Relaxed structures from a DFT study of C on In's site in InAl7N8 (Cm)

They can include metastable forms and reference structures, such as a clean host or a free molecule. Learned potentials proposed many of the starting structures, and made any amorphous part.

A periodic cell (Al28CIn3N32, charge +1), relaxed in r2SCAN:
64
Lattice="-5.0701 6.3149 5.4776 5.0701 6.3149 -5.4776 -5.1002 6.3149 -5.4806" pbc="T T T"
Al -0.007 11.123 -8.249
N -0.706 9.541 -7.493
Al -2.6 9.504 -7.333
Al -2.516 12.63 -7.31
N -0.59 12.628 -7.262
Al -2.6 15.755 -7.333
C -5.08 6.316 -5.454
N -3.492 6.315 -5.465
Al -0.074 6.313 -5.467
N 1.846 6.315 -5.458
N 2.128 9.432 -5.457
N -3.156 9.492 -5.47
In -0.021 9.491 -5.474
In -5.099 12.629 -5.471
N -2.978 12.629 -5.475
N -3.155 15.767 -5.47
N -5.59 7.604 -4.709
N -5.59 17.657 -4.711
Al 2.575 7.815 -4.576
N -0.772 7.766 -4.518
Al -2.671 7.889 -4.542
N -5.73 10.865 -4.474
Al -2.543 11.069 -4.502
Al -2.542 14.19 -4.502
N -5.73 14.393 -4.474
N -0.653 11.189 -4.373
Al -0.032 4.764 -2.771
N 1.92 4.769 -2.768
Al -5.077 7.82 -2.769
Al -0.033 7.867 -2.77
N 1.919 7.861 -2.768
N -3.188 4.721 -2.708
N -3.188 7.908 -2.709
Al -5.103 11.023 -2.717
N -3.158 11.064 -2.681
Al -5.103 14.237 -2.718
N -3.158 14.197 -2.68
Al 0.015 11.068 -2.615
N -0.7 6.315 -1.967
N -5.776 9.404 -2.016
Al -2.498 3.159 -1.823
N -0.575 3.177 -1.829
Al -2.585 6.315 -1.822
Al -2.498 9.471 -1.824
N -0.575 9.454 -1.826
Al -7.705 12.63 -1.816
N -5.755 12.63 -1.811
Al -2.558 12.63 -1.739
N -0.523 12.629 -1.47
Al 0.015 3.092 -0.019
N -3.118 6.314 0.043
In -5.09 9.453 0.001
N -2.94 9.512 0.02
Al 0.016 9.538 -0.017
Al -5.08 6.317 0.083
Al -7.742 11.056 0.936
Al -2.494 11.129 0.901
Al -2.518 4.707 0.965
Al -2.518 7.922 0.964
N -5.843 11.176 0.96
N -5.723 7.758 1.107
N -3.162 4.735 2.775
N -3.161 7.895 2.774
Al -5.054 7.877 2.864

A periodic cell (Al28CIn3N32, charge -1), relaxed in r2SCAN:
64
Lattice="-5.0701 6.3149 5.4776 5.0701 6.3149 -5.4776 -5.1002 6.3149 -5.4806" pbc="T T T"
Al -0.066 11.037 -8.238
N -0.698 9.469 -7.39
Al -2.584 9.503 -7.326
Al -2.513 12.621 -7.314
Al -2.607 15.761 -7.325
N -0.594 12.612 -7.25
N -3.435 6.48 -5.565
Al -0.06 6.311 -5.464
N 2.126 9.432 -5.457
N -3.107 9.541 -5.46
In -5.08 12.569 -5.491
N -2.957 12.65 -5.47
N -3.174 15.768 -5.474
N 1.865 6.285 -5.441
In -0.003 9.507 -5.419
Al -5.14 15.809 -5.422
N -5.622 7.711 -4.692
Al 2.605 7.804 -4.582
Al -2.614 7.929 -4.565
N -0.731 7.771 -4.492
N -5.712 10.832 -4.496
Al -2.52 11.091 -4.496
Al -2.528 14.215 -4.49
N -5.732 14.274 -4.476
N -5.725 17.228 -4.46
N -0.638 11.213 -4.339
Al -0.075 4.787 -2.795
Al -5.088 7.8 -2.813
N 1.922 7.864 -2.762
N -3.226 4.738 -2.707
N 1.873 4.766 -2.743
N -3.188 7.908 -2.739
Al -0.024 7.879 -2.75
Al -5.094 11.001 -2.739
N -3.151 11.07 -2.685
Al -5.109 14.215 -2.714
N -3.172 14.204 -2.679
Al 0.015 11.109 -2.559
N -0.721 6.334 -1.971
N -5.785 9.393 -2.026
N -0.63 3.252 -1.868
Al -2.519 3.183 -1.838
Al -2.611 6.315 -1.834
Al -2.508 9.47 -1.826
N -0.582 9.452 -1.81
N -5.72 12.607 -1.818
Al -7.649 12.672 -1.839
Al -2.529 12.64 -1.726
N -0.558 12.685 -1.566
C 0.274 0.821 -0.447
Al 0.058 3.012 -0.09
N -3.125 6.298 0.035
In -5.13 9.474 0.006
N -2.997 9.475 -0.01
Al -5.083 6.339 0.099
Al -2.515 7.91 0.937
Al -7.875 11.116 0.903
Al -2.44 11.053 0.935
N -5.907 11.207 0.94
Al -2.497 4.697 0.961
N -5.712 7.786 1.125
N -3.122 7.916 2.727
N -3.148 4.754 2.784
Al -5.017 7.921 2.948

A periodic cell (Al28CIn3N32, atomic moments summing to 0.5 μB), relaxed in r2SCAN:
64
Lattice="-5.0701 6.3149 5.4776 5.0701 6.3149 -5.4776 -5.1002 6.3149 -5.4806" pbc="T T T"
Al -0.002 11.1 -8.198
N -0.729 9.519 -7.493
Al -2.621 9.487 -7.341
Al -2.515 12.631 -7.308
N -0.593 12.63 -7.261
Al -2.62 15.773 -7.341
In 0.01 9.444 -5.51
N 2.159 9.411 -5.462
N -3.164 9.466 -5.477
In -5.106 12.63 -5.471
N -2.991 12.63 -5.48
N -3.164 15.795 -5.477
Al -0.024 12.631 -5.42
N -3.466 6.315 -5.293
C -4.882 6.314 -4.882
N -5.566 7.608 -4.589
Al 2.602 7.793 -4.581
N -5.565 17.653 -4.589
N -0.75 7.76 -4.51
Al -2.634 7.898 -4.503
N -5.74 10.854 -4.501
Al -2.545 11.052 -4.53
N -0.657 11.133 -4.497
Al -2.545 14.209 -4.531
N -5.741 14.407 -4.501
Al -0.023 4.759 -2.768
N 1.922 4.773 -2.767
Al -0.023 7.872 -2.767
N 1.922 7.858 -2.768
N -3.178 4.709 -2.677
Al -5.072 7.845 -2.721
N -3.178 7.921 -2.677
Al -5.13 11.022 -2.738
N -3.212 11.037 -2.726
Al -0.049 11.11 -2.709
Al -5.129 14.238 -2.739
N -3.211 14.224 -2.727
N -0.698 6.315 -1.97
N -5.799 9.426 -2.015
N -0.712 12.63 -1.981
Al -2.488 3.133 -1.833
N -0.572 3.163 -1.85
Al -2.582 6.315 -1.815
Al -2.489 9.498 -1.833
N -0.572 9.468 -1.85
Al -7.781 12.629 -1.812
N -5.793 12.631 -1.816
Al -2.531 12.63 -1.85
Al 0.012 3.046 -0.028
N -3.12 6.315 0.04
In -5.06 9.501 -0.032
N -2.911 9.535 0.016
Al 0.012 9.584 -0.028
Al -5.129 12.63 -0.005
N -3.2 12.63 -0.023
Al -2.468 11.152 0.897
Al -2.524 4.702 0.956
N -5.727 7.813 0.981
Al -2.525 7.928 0.956
Al -7.704 11.047 0.975
N -5.82 11.186 0.967
N -3.19 4.734 2.753
Al -5.118 7.836 2.768
N -3.189 7.897 2.753

A periodic cell (Al28CIn3N32, atomic moments summing to 0.6 μB), relaxed in r2SCAN:
64
Lattice="-5.0701 6.3149 5.4776 5.0701 6.3149 -5.4776 -5.1002 6.3149 -5.4806" pbc="T T T"
Al -0.027 11.116 -8.277
N -0.722 9.53 -7.5
Al -2.616 9.471 -7.317
Al -2.525 12.614 -7.292
N -0.598 12.614 -7.259
Al -2.616 15.758 -7.316
Al -0.188 6.3 -5.453
C 4.62 6.302 -5.451
N 2.1 9.438 -5.461
N -3.161 9.46 -5.455
In -0.03 9.517 -5.484
In -5.12 12.614 -5.457
N -2.996 12.614 -5.459
N -3.161 15.77 -5.454
N 1.763 6.301 -5.448
Al -0.022 12.615 -5.386
N -5.746 7.581 -4.702
N -5.746 17.651 -4.704
Al -2.562 7.839 -4.555
Al 2.468 7.812 -4.559
N -0.666 7.823 -4.46
N -5.749 10.836 -4.481
Al -2.562 11.042 -4.495
Al -2.562 14.186 -4.496
N -5.748 14.393 -4.482
N -0.675 11.189 -4.357
Al -5.099 7.797 -2.8
N -3.196 4.713 -2.723
Al -0.02 4.729 -2.725
N 1.904 4.749 -2.723
N -3.197 7.888 -2.724
Al -0.02 7.872 -2.725
N 1.904 7.851 -2.723
Al -5.103 10.995 -2.734
N -3.182 11.026 -2.687
Al -5.103 14.234 -2.734
N -3.182 14.204 -2.688
Al -0.012 11.079 -2.586
N -0.711 6.301 -1.956
N -5.793 9.384 -2.024
N -5.668 12.615 -1.884
N -0.591 3.141 -1.803
Al -2.516 3.153 -1.824
Al -2.601 6.301 -1.83
Al -2.515 9.447 -1.824
N -0.59 9.459 -1.801
Al -7.608 12.615 -1.786
Al -2.669 12.615 -1.743
N -0.69 12.616 -1.46
Al -0.005 3.036 0.001
N -3.132 6.3 0.044
In -5.1 9.397 -0.009
N -2.971 9.478 0.016
Al -0.005 9.565 0.003
N -7.914 12.616 0
Al -7.633 11.077 0.924
Al -2.604 11.103 0.919
Al -2.538 4.694 0.974
Al -2.537 7.906 0.972
N -5.736 11.091 1.017
N -5.745 7.726 1.12
N -3.178 4.734 2.782
N -3.177 7.866 2.78
Al -5.081 7.836 2.89

A periodic cell (Al28CIn3N32, atomic moments summing to 0.5 μB), relaxed in r2SCAN:
64
Lattice="-5.0701 6.3149 5.4776 5.0701 6.3149 -5.4776 -5.1002 6.3149 -5.4806" pbc="T T T"
Al -0.061 11.032 -8.24
N -0.705 9.473 -7.385
Al -2.594 9.509 -7.323
Al -2.515 12.621 -7.321
N -0.594 12.615 -7.273
Al -2.608 15.76 -7.334
N -3.463 6.458 -5.55
Al -0.057 6.315 -5.456
N 2.145 9.435 -5.452
N -3.144 9.534 -5.46
In -5.08 12.61 -5.494
N -2.961 12.645 -5.477
N -3.174 15.765 -5.48
N 1.877 6.29 -5.443
In 0.006 9.504 -5.418
Al -5.141 15.819 -5.42
N -5.556 7.719 -4.776
Al 2.605 7.808 -4.587
Al -2.628 7.933 -4.552
N -0.745 7.773 -4.496
N -5.727 10.883 -4.478
Al -2.522 11.093 -4.498
Al -2.543 14.212 -4.508
N -5.739 14.293 -4.46
N -5.725 17.248 -4.467
N -0.639 11.218 -4.344
Al -0.058 4.781 -2.789
Al -5.074 7.805 -2.808
Al -0.029 7.878 -2.755
N 1.926 7.863 -2.772
N -3.211 4.725 -2.702
N 1.875 4.765 -2.742
N -3.187 7.908 -2.732
Al -5.094 11.025 -2.726
N -3.146 11.075 -2.682
Al -5.107 14.222 -2.703
N -3.157 14.203 -2.68
Al 0.026 11.099 -2.572
N -5.784 9.399 -2.051
N -0.717 6.327 -1.972
Al -2.504 3.174 -1.83
N -0.586 3.208 -1.845
Al -2.606 6.312 -1.831
Al -2.503 9.471 -1.822
N -0.578 9.46 -1.81
N -5.73 12.617 -1.803
Al -7.66 12.666 -1.843
Al -2.535 12.645 -1.728
N -0.491 12.743 -1.539
C 0.216 0.522 -0.285
Al 0.029 3.143 -0.036
N -3.132 6.305 0.035
In -5.125 9.486 -0.026
N -2.998 9.474 -0.006
Al -5.086 6.332 0.069
Al -2.521 7.913 0.944
Al -2.447 11.049 0.94
Al -7.842 11.083 0.919
N -5.897 11.199 0.947
Al -2.512 4.715 0.964
N -5.728 7.787 1.075
N -3.153 7.916 2.746
N -3.15 4.756 2.782
Al -5.043 7.932 2.813

A periodic cell (Al56CIn7N64, charge +1), relaxed in r2SCAN:
128
Lattice="-10.1702 -6.3149 -0.003 10.1702 -6.3149 0.003 0.0301 -6.3149 10.9582" pbc="T T T"
C -0.002 -12.63 0.022
In -5.085 -9.458 0.015
N -2.943 -9.509 0.018
N 1.91 -9.475 0.012
N -8.58 -6.315 0.013
Al -5.126 -6.315 0.027
N -3.166 -6.315 0.028
In -0.012 -6.315 0.006
N 2.1 -6.315 0.004
Al 5.019 -6.315 0.029
N 6.949 -6.315 0.023
In -5.084 -3.172 0.014
N 1.91 -3.155 0.012
N -2.942 -3.121 0.019
N -0.514 -11.343 0.771
N -0.514 -1.287 0.772
Al -2.512 -11.127 0.906
Al 2.416 -11.065 0.94
Al -7.754 -7.88 0.937
Al 7.659 -7.817 0.909
N -0.651 -8.08 0.992
Al -2.533 -7.915 0.95
Al 2.531 -7.896 0.952
N -5.851 -7.751 0.981
N 4.408 -7.789 1.008
N -5.851 -4.879 0.98
N 4.408 -4.841 1.009
Al -2.532 -4.714 0.951
Al 2.531 -4.734 0.952
N -0.65 -4.55 0.992
Al -0.001 -14.146 2.7
N -3.15 -11.08 2.721
Al -0.001 -11.113 2.699
Al 5.036 -11.074 2.732
Al -5.134 -7.871 2.729
N -3.203 -7.88 2.74
Al -0.006 -7.928 2.74
Al 5.081 -7.874 2.739
N 7.021 -7.865 2.724
N -3.203 -4.751 2.74
Al 5.081 -4.756 2.739
Al -0.006 -4.702 2.741
N 1.89 -11.038 2.763
N -8.281 -7.907 2.76
N 1.9 -7.912 2.76
N 1.9 -4.719 2.761
N -0.711 -9.523 3.451
N -5.806 -6.315 3.518
N 4.384 -6.315 3.515
N -0.711 -3.107 3.451
Al -7.587 -9.475 3.648
Al -2.607 -9.48 3.625
Al 7.564 -9.465 3.628
Al -2.513 -6.315 3.64
Al 2.489 -6.315 3.648
Al -2.499 -12.63 3.652
N -0.584 -12.629 3.663
Al 2.482 -12.63 3.657
N -5.659 -9.474 3.65
Al 2.583 -9.47 3.651
N 4.511 -9.471 3.653
N -0.583 -6.315 3.657
N -2.966 -12.63 5.479
Al -0.014 -12.629 5.515
N 1.939 -12.63 5.503
N -8.06 -9.473 5.477
Al -5.092 -9.47 5.509
N -3.129 -9.464 5.496
In -0.009 -9.458 5.462
N 2.11 -9.472 5.479
Al 5.078 -9.475 5.511
N 7.042 -9.48 5.499
In -5.064 -6.315 5.469
N -2.947 -6.315 5.478
Al -0.005 -6.314 5.537
N 1.94 -6.315 5.505
In 5.09 -6.315 5.479
In -0.009 -3.17 5.462
Al -2.534 -14.206 6.433
Al 2.561 -14.211 6.431
Al -2.534 -11.053 6.433
Al 7.655 -11.064 6.449
Al -7.619 -11.046 6.43
Al 2.56 -11.048 6.431
Al -2.515 -7.88 6.446
Al 2.551 -7.899 6.432
N -0.654 -14.101 6.486
N -0.654 -11.157 6.486
N -5.739 -10.934 6.492
N 4.448 -10.937 6.497
N -5.722 -8.007 6.495
N 4.431 -8.011 6.495
N -0.633 -7.753 6.574
N -0.633 -4.875 6.573
N -3.189 -14.223 8.248
Al 0.005 -14.189 8.227
N 1.918 -14.191 8.237
Al 5.108 -14.213 8.242
N -8.249 -11.056 8.247
Al 0.004 -11.07 8.227
N 1.917 -11.068 8.237
Al -5.115 -11.036 8.244
N -3.188 -11.036 8.248
Al 5.107 -11.046 8.242
N 1.921 -7.889 8.25
Al 5.055 -7.908 8.247
Al 0.03 -17.383 8.335
N 7.049 -11.062 8.268
N -3.121 -7.882 8.266
Al 0.03 -7.876 8.336
N -0.701 -12.63 9.003
N -5.765 -9.458 9.009
N 4.405 -9.487 9.012
Al -2.485 -15.783 9.13
N -0.571 -15.778 9.136
Al 2.517 -15.772 9.127
Al -2.587 -12.63 9.126
Al 2.596 -12.63 9.126
N 4.515 -12.629 9.138
Al -2.485 -9.476 9.131
N -0.571 -9.48 9.136
Al 2.517 -9.487 9.127
Al -7.69 -12.63 9.151
N -5.74 -12.629 9.177
Al 7.632 -12.629 9.219
N -0.51 -6.314 9.48
Al 0.018 -15.869 10.937
Al 0.019 -9.391 10.938

A periodic cell (Al56CIn7N64, charge -1), relaxed in r2SCAN:
128
Lattice="-10.1702 -6.3149 -0.003 10.1702 -6.3149 0.003 0.0301 -6.3149 10.9582" pbc="T T T"
N -2.986 -9.518 0.016
In 5.086 -9.465 0.018
In -5.122 -9.429 0.032
N 1.97 -9.419 0.011
In -0.009 -6.374 0.005
Al -5.136 -6.312 0.032
N -3.18 -6.343 0.03
N 2.105 -6.299 0.007
Al 5.052 -6.309 0.046
N -2.977 -3.174 0.019
N 1.889 -3.158 0.018
N 6.973 -6.349 0.051
Al -0.07 -3.133 0.073
N -0.544 -11.238 0.797
Al -2.484 -11.139 0.902
Al 2.472 -11.02 0.924
Al -2.52 -7.943 0.943
Al -7.901 -7.82 0.913
N -0.643 -8.122 0.978
Al 2.547 -7.87 0.957
Al 7.729 -7.893 0.959
N 4.419 -7.772 1.027
N -5.923 -7.722 0.978
N -5.812 -4.858 0.994
N 4.402 -4.836 1.014
Al -2.54 -4.75 0.962
N -0.667 -4.678 1.025
Al 2.52 -4.718 0.956
N -0.627 -1.704 1.033
N -3.156 -11.088 2.729
Al -0.006 -11.145 2.656
Al 5.045 -11.07 2.744
N 1.897 -11.035 2.748
Al -0.01 -7.958 2.726
Al -5.161 -7.862 2.713
N -3.214 -7.888 2.738
Al 5.081 -4.755 2.741
Al -0.052 -1.618 2.736
N -8.299 -7.903 2.78
N 1.902 -7.91 2.765
Al 5.085 -7.876 2.759
N 6.992 -7.89 2.778
N -3.204 -4.767 2.765
Al -0.025 -4.74 2.772
N 1.893 -4.72 2.77
N -0.709 -9.546 3.456
N -5.811 -6.309 3.525
N 4.375 -6.311 3.522
Al 2.467 -12.631 3.649
Al -7.598 -9.462 3.64
N -5.662 -9.467 3.647
Al -2.603 -9.49 3.621
N -0.713 -3.197 3.579
Al -2.491 -12.646 3.651
N -0.582 -12.649 3.675
Al 2.575 -9.474 3.653
N 4.501 -9.475 3.67
Al 7.572 -9.485 3.667
N -0.58 -6.362 3.688
Al -2.506 -6.332 3.652
Al 2.48 -6.313 3.655
N -2.963 -12.624 5.486
Al -0.016 -12.621 5.506
N 1.942 -12.615 5.506
In 5.115 -12.613 5.474
N -8.036 -9.454 5.477
Al -5.084 -9.455 5.502
N -3.122 -9.456 5.498
N 2.105 -9.462 5.487
Al 5.073 -9.471 5.527
N 7.026 -9.484 5.533
In 10.183 -9.504 5.54
In -0.018 -9.449 5.462
N -2.938 -6.311 5.496
N 1.945 -6.304 5.512
In 5.098 -6.314 5.479
Al -0.008 -6.31 5.576
Al -2.532 -14.202 6.439
Al 2.57 -14.194 6.432
Al -7.597 -11.027 6.419
Al -2.527 -11.049 6.437
Al 2.552 -11.038 6.439
Al 2.54 -7.887 6.447
N -0.654 -14.081 6.484
N -0.648 -11.15 6.493
Al 7.675 -11.061 6.485
N -5.715 -10.922 6.481
N 4.438 -10.933 6.51
N -5.71 -7.992 6.497
N 4.421 -8.002 6.5
Al -2.502 -7.877 6.466
N -0.624 -7.762 6.601
N -0.619 -4.875 6.625
N -3.202 -14.208 8.244
Al -0.007 -14.156 8.223
N 1.92 -14.166 8.234
Al 5.124 -14.195 8.248
N 1.915 -11.054 8.243
N -8.2 -11.015 8.208
Al -5.097 -11.019 8.238
N -3.18 -11.028 8.245
Al -0.002 -11.047 8.243
N 7.028 -11.055 8.286
Al 5.104 -11.034 8.258
N -3.115 -7.876 8.277
N 1.927 -7.859 8.267
Al 5.053 -7.899 8.25
Al 0.071 -17.348 8.44
Al 0.023 -7.841 8.396
N -0.708 -12.606 9.003
N 4.389 -9.472 9.017
N -5.749 -9.441 9
Al -2.498 -15.767 9.135
Al 2.537 -15.75 9.123
N -0.612 -15.698 9.101
Al -7.641 -12.576 9.133
Al -2.593 -12.624 9.133
Al 2.599 -12.613 9.136
Al 2.494 -9.467 9.148
N -5.706 -12.61 9.163
N 4.518 -12.621 9.151
Al 7.669 -12.622 9.246
Al -2.478 -9.473 9.153
N -0.57 -9.482 9.166
N -0.546 -6.27 9.39
C 0.288 -18.127 10.515
Al 0.069 -15.942 10.873
N -8.482 -12.468 10.884

A periodic cell (Al56CIn7N64, atomic moments summing to 0.5 μB), relaxed in r2SCAN:
128
Lattice="-10.1702 -6.3149 -0.003 10.1702 -6.3149 0.003 0.0301 -6.3149 10.9582" pbc="T T T"
In -5.066 -9.469 0.015
N -2.924 -9.524 0.024
N 1.92 -9.491 0.033
Al -5.122 -6.315 0.043
N -3.159 -6.315 0.038
In -0.019 -6.315 0.019
N 2.095 -6.315 0.016
Al 5.045 -6.314 0.021
In -5.066 -3.16 0.015
N -2.923 -3.106 0.024
N 1.919 -3.14 0.033
N -8.535 -6.315 0.188
C 0.209 -12.63 0.606
N -0.478 -11.334 0.9
Al -2.476 -11.151 0.903
Al 7.694 -7.793 0.907
N -0.478 -1.296 0.901
Al 2.466 -11.051 0.998
N -0.64 -8.097 0.987
Al -7.705 -7.894 0.995
Al -2.521 -7.926 0.951
Al 2.535 -7.897 0.957
N -5.815 -7.764 1.003
N 4.414 -7.782 1.01
N -5.814 -4.866 1.003
N 4.413 -4.847 1.011
Al -2.52 -4.704 0.952
Al 2.535 -4.733 0.957
N -0.64 -4.532 0.987
N -3.144 -11.089 2.721
Al -5.115 -7.876 2.749
N -3.191 -7.886 2.744
Al -0.005 -7.936 2.737
Al 5.092 -7.868 2.741
N 7.026 -7.856 2.725
Al 5.092 -4.762 2.741
N -3.191 -4.745 2.744
Al -0.005 -4.695 2.738
Al 0.018 -14.16 2.763
Al 0.019 -11.101 2.762
Al 5.055 -11.07 2.752
N 1.914 -11.029 2.812
N -8.257 -7.917 2.81
N 1.905 -7.914 2.768
N 1.905 -4.716 2.768
N -0.713 -9.519 3.463
N -5.791 -6.315 3.532
N 4.385 -6.315 3.52
N -0.713 -3.112 3.463
Al -2.604 -9.489 3.63
Al 7.566 -9.456 3.633
Al -2.507 -6.315 3.635
N -0.582 -6.315 3.621
Al -2.492 -12.63 3.666
N -0.576 -12.63 3.709
Al 2.498 -12.63 3.689
Al -7.573 -9.485 3.672
N -5.649 -9.483 3.66
Al 2.597 -9.46 3.674
N 4.521 -9.462 3.662
Al 2.489 -6.315 3.654
N -2.973 -12.63 5.491
Al -0.019 -12.63 5.55
N 1.935 -12.63 5.529
In 5.106 -12.63 5.495
N -8.051 -9.474 5.493
Al -5.099 -9.478 5.522
N -3.146 -9.481 5.491
In 0.003 -9.487 5.451
N 2.119 -9.47 5.496
Al 5.071 -9.466 5.524
N 7.024 -9.464 5.494
In 10.173 -9.457 5.454
N -2.955 -6.315 5.468
Al -0.023 -6.315 5.501
N 1.934 -6.315 5.503
In 5.083 -6.315 5.489
Al -2.546 -14.206 6.447
Al 2.554 -14.214 6.45
Al -7.635 -11.053 6.449
Al -2.546 -11.053 6.447
Al 7.65 -11.053 6.431
Al 2.554 -11.044 6.449
Al -2.52 -7.891 6.428
N -0.664 -14.1 6.507
N -0.665 -11.159 6.507
N -5.751 -10.939 6.507
N 4.432 -10.933 6.499
N -5.738 -8.011 6.496
N 4.419 -8.005 6.51
Al 2.535 -7.891 6.452
N -0.644 -7.794 6.463
N -0.644 -4.835 6.463
Al -0.005 -14.2 8.247
Al 5.091 -14.224 8.243
Al -0.005 -11.059 8.247
Al 5.091 -11.035 8.243
N 6.998 -11.03 8.233
N -3.172 -7.914 8.23
N -3.204 -14.218 8.262
N 1.909 -14.193 8.255
N -8.279 -11.056 8.252
N 1.909 -11.066 8.254
Al -5.137 -11.045 8.264
N -3.204 -11.041 8.263
N 1.892 -7.888 8.255
Al 5.032 -7.9 8.267
Al -0.037 -7.829 8.258
Al -0.037 -4.8 8.258
N -0.703 -12.629 9.014
N -5.787 -9.464 9.023
N 4.383 -9.48 9.027
N -0.687 -6.314 9.013
Al -2.487 -15.799 9.125
N -0.574 -15.795 9.13
Al 2.494 -15.789 9.138
Al -2.589 -12.63 9.135
Al 2.591 -12.629 9.138
N 4.505 -12.629 9.139
Al 7.663 -12.629 9.126
Al -2.488 -9.46 9.125
N -0.575 -9.463 9.13
Al 2.494 -9.47 9.138
Al -7.775 -12.629 9.185
N -5.778 -12.629 9.208
Al 0.025 -15.912 10.94
N 7.004 -12.63 10.949
Al 0.025 -9.348 10.94

A periodic cell (Al56CIn7N64, atomic moments summing to 0.6 μB), relaxed in r2SCAN:
128
Lattice="-10.1702 -6.3149 -0.003 10.1702 -6.3149 0.003 0.0301 -6.3149 10.9582" pbc="T T T"
N -2.952 -9.506 0.018
N 1.913 -9.49 0.027
In 5.092 -9.464 0.008
N -7.957 -6.316 0
Al -5.184 -6.316 0.037
N -3.152 -6.315 0.038
In -0.032 -6.315 0.019
N 2.087 -6.315 0.014
Al 4.977 -6.316 0.044
N 6.889 -6.316 0.035
C 9.752 -6.315 0.028
In 5.092 -3.167 0.007
N -2.952 -3.124 0.019
N 1.913 -3.141 0.028
Al -0.016 -3.044 0
N -0.639 -11.348 0.781
N -0.64 -1.282 0.782
Al -2.578 -11.116 0.925
Al 2.538 -11.102 0.924
Al -7.632 -7.844 0.922
Al 7.592 -7.83 0.929
N -0.654 -8.092 0.998
Al -2.545 -7.912 0.956
Al 2.512 -7.908 0.957
N -5.724 -7.807 1.029
N 4.386 -7.789 1.023
N -5.724 -4.824 1.029
N 4.387 -4.842 1.023
Al -2.545 -4.718 0.957
Al 2.513 -4.723 0.958
N -0.654 -4.538 1
Al 0.004 -14.134 2.673
N -3.181 -11.077 2.746
Al 0.004 -11.127 2.673
N 1.902 -11.042 2.748
N -8.269 -7.904 2.745
Al -0.011 -7.937 2.746
N 6.989 -7.868 2.749
Al -0.01 -4.694 2.747
Al 5.083 -11.065 2.762
Al -5.086 -7.88 2.759
N -3.166 -7.88 2.773
N 1.894 -7.915 2.771
Al 5.058 -7.877 2.756
N -3.166 -4.751 2.773
Al 5.058 -4.754 2.756
N 1.895 -4.716 2.772
N -0.703 -9.539 3.456
N -5.787 -6.316 3.524
N 4.369 -6.315 3.528
N -0.703 -3.092 3.457
Al 2.494 -12.631 3.642
Al -7.591 -9.464 3.648
Al -2.596 -9.487 3.638
Al 7.574 -9.459 3.642
Al -2.503 -12.63 3.655
N -0.586 -12.63 3.66
N -5.66 -9.473 3.672
Al 2.579 -9.482 3.651
N 4.51 -9.473 3.675
Al -2.494 -6.315 3.662
N -0.57 -6.316 3.672
Al 2.476 -6.316 3.657
N -2.959 -12.63 5.487
Al -0.006 -12.63 5.51
N 1.943 -12.63 5.5
N -8.06 -9.477 5.482
Al -5.091 -9.47 5.516
N -3.123 -9.465 5.506
In -0.007 -9.451 5.47
N 2.109 -9.469 5.485
Al 5.079 -9.475 5.519
N 7.047 -9.48 5.509
In -5.067 -6.315 5.48
N -2.948 -6.315 5.496
N 1.938 -6.315 5.514
In 5.093 -6.315 5.487
In -0.007 -3.178 5.47
Al -0.002 -6.315 5.554
Al -2.519 -14.207 6.439
Al 2.552 -14.214 6.435
Al -2.519 -11.053 6.439
Al -7.617 -11.048 6.445
Al 2.551 -11.046 6.436
Al 2.553 -7.896 6.448
N -0.642 -14.101 6.489
N -0.642 -11.158 6.489
Al 7.651 -11.063 6.464
N -5.733 -10.931 6.493
N 4.438 -10.937 6.499
N -5.732 -8.008 6.496
N 4.437 -8.014 6.496
Al -2.52 -7.881 6.462
N -0.638 -7.751 6.592
N -0.637 -4.878 6.592
N -3.159 -14.236 8.246
Al 0.002 -14.195 8.239
N 1.914 -14.198 8.245
Al 5.081 -14.22 8.245
Al 0.001 -11.064 8.239
N 1.914 -11.062 8.245
Al -5.079 -11.035 8.236
N -3.158 -11.024 8.246
Al 5.08 -11.039 8.245
Al 5.091 -7.91 8.239
N -8.248 -11.074 8.253
N 7.012 -11.053 8.269
N -3.158 -7.892 8.266
N 1.923 -7.871 8.256
Al 0.027 -17.41 8.367
Al 0.027 -7.849 8.367
N -0.7 -12.63 9.007
N -5.775 -9.47 9.006
N 4.395 -9.475 9.009
Al -2.48 -15.793 9.139
N -0.566 -15.792 9.148
Al 2.505 -15.794 9.14
N -5.622 -12.63 9.118
Al -2.595 -12.63 9.142
Al 2.577 -12.63 9.135
N 4.495 -12.63 9.142
Al -2.48 -9.467 9.14
N -0.566 -9.468 9.149
Al 2.504 -9.466 9.141
Al -7.575 -12.63 9.185
Al 7.553 -12.63 9.214
N -0.653 -6.314 9.493
Al 0.015 -15.902 10.957

A periodic cell (Al28CIn3N32, charge +1), relaxed in HSE06:
64
Lattice="-5.0701 6.3149 5.4776 5.0701 6.3149 -5.4776 -5.1002 6.3149 -5.4806" pbc="T T T"
Al -0.007 11.129 -8.254
N -0.703 9.547 -7.491
Al -2.601 9.506 -7.33
Al -2.528 12.63 -7.302
N -0.6 12.632 -7.264
Al -2.602 15.753 -7.33
C -5.086 6.313 -5.461
N -3.508 6.314 -5.465
Al -0.077 6.317 -5.468
N 1.844 6.315 -5.456
Al -5.082 9.394 -5.499
N 2.127 9.436 -5.457
N -3.153 9.492 -5.467
In -0.018 9.492 -5.475
In -5.101 12.631 -5.473
N -2.984 12.63 -5.464
N -3.154 15.768 -5.468
N -5.59 7.591 -4.717
N -5.59 17.666 -4.714
Al 2.578 7.817 -4.581
N -0.774 7.774 -4.52
Al -2.676 7.881 -4.546
N -5.721 10.861 -4.477
Al -2.538 11.066 -4.501
Al -2.537 14.195 -4.501
N -5.721 14.4 -4.476
N -0.646 11.185 -4.365
Al -0.032 4.765 -2.774
N 1.923 4.769 -2.772
Al -5.077 7.818 -2.78
Al -0.03 7.863 -2.773
N 1.924 7.861 -2.773
N -3.187 4.724 -2.712
N -3.187 7.907 -2.711
Al -5.105 11.021 -2.714
N -3.157 11.065 -2.68
Al -5.106 14.238 -2.713
N -3.157 14.193 -2.681
Al 0.021 11.066 -2.603
N -0.699 6.314 -1.963
N -5.773 9.398 -2.012
Al -2.502 3.16 -1.826
N -0.579 3.181 -1.826
Al -2.587 6.315 -1.821
N -0.58 9.448 -1.829
Al -2.502 9.47 -1.823
Al -7.711 12.63 -1.811
N -5.762 12.629 -1.811
Al -2.557 12.629 -1.736
N -0.523 12.63 -1.467
N -3.119 6.316 0.043
In -5.091 9.454 0.006
N -2.945 9.509 0.022
Al 0.017 9.55 -0.021
Al -5.081 6.312 0.081
Al -7.745 11.062 0.931
Al -2.492 11.127 0.897
Al -2.512 4.711 0.963
Al -2.512 7.919 0.965
N -5.843 11.174 0.956
N -5.716 7.755 1.109
N -3.155 4.733 2.773
N -3.157 7.897 2.773
Al -5.051 7.879 2.872
